Relaxed structures from a DFT study of atomic Cl adsorbed on fluorinated MgO(111), with 13.1 bridging F per nm²

They can include metastable forms and reference structures, such as a clean host or a free molecule. Learned potentials proposed many of the starting structures, and made any amorphous part.

A slab (ClF24Mg36O24, net moment 1 μB), relaxed in r2SCAN+rVV10 with the first 24 atoms held:
85
Lattice="10.2758 0 0 -5.1379 8.8991 0 0 0 24" pbc="T T F"
F 3.424 0.003 5
F 8.561 0.003 5
F 0.855 1.486 5
F 5.992 1.486 5
F -1.715 2.969 5
F 3.424 2.969 5
F 0.855 4.452 5
F 5.992 4.452 5
F -1.714 5.936 5
F 3.424 5.936 5
F -4.283 7.419 5
F 0.855 7.419 5
Mg -0.002 0.003 5.961
Mg 5.136 0.003 5.961
Mg 2.567 1.486 5.961
Mg 7.705 1.486 5.961
Mg -0.002 2.969 5.961
Mg 5.136 2.969 5.961
Mg -2.571 4.452 5.961
Mg 2.567 4.452 5.961
Mg -0.002 5.936 5.961
Mg 5.136 5.936 5.961
Mg -2.571 7.419 5.961
Mg 2.567 7.419 5.961
O 1.711 0.003 7.177
O 6.849 0.003 7.177
O -0.858 1.486 7.176
O 4.28 1.486 7.177
O 1.711 2.969 7.177
O 6.849 2.97 7.177
O -0.858 4.452 7.177
O 4.279 4.452 7.177
O -3.427 5.936 7.177
O 1.71 5.936 7.177
O -0.858 7.419 7.177
O 4.28 7.419 7.177
Mg 3.423 0.004 8.388
Mg 8.561 0.003 8.389
Mg 0.855 1.486 8.389
Mg 5.992 1.486 8.389
Mg 3.423 2.969 8.389
Mg 8.561 2.968 8.388
Mg 0.856 4.452 8.387
Mg 5.991 4.452 8.388
Mg -1.715 5.936 8.387
Mg 3.423 5.936 8.389
Mg -4.284 7.42 8.388
Mg 0.856 7.419 8.388
O -0.002 0.003 9.6
O 5.137 0.004 9.598
O 2.567 1.486 9.6
O 7.705 1.487 9.6
O -0.001 2.968 9.598
O 5.136 2.97 9.6
O -2.57 4.454 9.601
O 2.566 4.452 9.6
O -0.004 5.935 9.601
O 5.135 5.935 9.598
O -2.57 7.417 9.601
O 2.567 7.419 9.6
Mg 1.711 0.003 10.82
Mg 6.849 0.003 10.818
Mg -0.858 1.485 10.817
Mg 4.28 1.487 10.818
Mg 1.712 2.969 10.817
Mg 6.849 2.969 10.818
Mg -0.854 4.445 10.808
Mg 4.279 4.452 10.818
Mg 1.711 5.936 10.818
Mg 6.841 5.936 10.809
Mg -0.854 7.426 10.809
Mg 4.279 7.419 10.818
F 3.425 0.001 11.773
F 8.561 0.003 11.776
F 0.854 1.487 11.775
F 5.992 1.486 11.775
F -1.713 2.971 11.774
F 3.423 2.97 11.776
F 0.852 4.452 11.774
F 5.994 4.454 11.774
F -1.713 5.934 11.774
F 3.423 5.936 11.775
F -4.283 7.417 11.773
F 0.852 7.419 11.774
Cl -1.931 6.267 14.383
